Relaxed structures from a DFT study of gaseous TeOF2; name: difluorooxotellurium

They can include metastable forms and fragments. An ion may have rearranged or come apart. Learned potentials proposed many of the starting structures.

The neutral form of TeOF2 (2 F, 1 O and 1 Te atoms, singlet), relaxed in ωB97X-D3(BJ):
4
pbc="F F F"
Te -0.5 -0.095 -0.428
O 0.932 -0.941 -0.969
F 0.165 1.608 0.008
F -0.597 -0.571 1.388

The cation of TeOF2 (2 F, 1 O and 1 Te atoms, charge +1, doublet), relaxed in ωB97X-D3(BJ):
4
pbc="F F F"
Te -0.584 -0.056 -0.411
O 1.025 -0.931 -0.884
F 0.162 1.561 -0.038
F -0.602 -0.573 1.333

The anion of TeOF2 (2 F, 1 O and 1 Te atoms, charge -1, doublet), relaxed in ωB97X-D3(BJ):
4
pbc="F F F"
Te -0.36 -0.003 0.078
O 1.397 0.016 -0.305
F -0.239 1.497 1.487
F -0.798 -1.509 -1.261
